Relaxed structures: Fm-3m Au(100) on P-3m1 SrZn2P2(0001)

5 cells of Au(100) on 3 of SrZn2P2(0001), with [001] along [11-20]; the film is strained by +2.8% and −1.1% in the plane and −1.5% along its normal. The learned potential PET-MAD placed the film on the substrate, for up to three pairs of terminations. DFT then relaxed up to 6 Å on each side of the interface, with the rest of the substrate held and the rest of the film rigid, and the same atoms of each slab alone.

The strained slab of Fm-3m Au(100) alone (Au30), relaxed in r2SCAN+rVV10:
30
Lattice="4.0681 0 0 -2.034 10.5691 0 0 0 24" pbc="T T F"
Au 1.235 0.543 6.984
Au 3.268 2.658 6.983
Au 1.234 4.771 6.984
Au -0.8 6.882 6.984
Au 1.235 8.998 6.985
Au 3.268 0.544 8.977
Au 1.233 2.657 8.977
Au -0.8 4.77 8.978
Au 1.234 6.884 8.977
Au -0.8 8.998 8.977
Au 1.233 0.543 10.977
Au 3.267 2.657 10.978
Au 1.233 4.771 10.978
Au -0.801 6.886 10.978
Au 1.233 9 10.977
Au 3.267 0.544 13.013
Au 1.233 2.657 13.013
Au -0.801 4.771 13.013
Au 1.233 6.885 13.013
Au -0.801 8.999 13.013
Au 1.229 0.536 15.048
Au 3.263 2.65 15.048
Au 1.229 4.764 15.048
Au -0.805 6.878 15.048
Au 1.229 8.992 15.048
Au 3.264 0.538 17.052
Au 1.23 2.652 17.052
Au -0.804 4.765 17.052
Au 1.23 6.879 17.052
Au -0.804 8.993 17.052
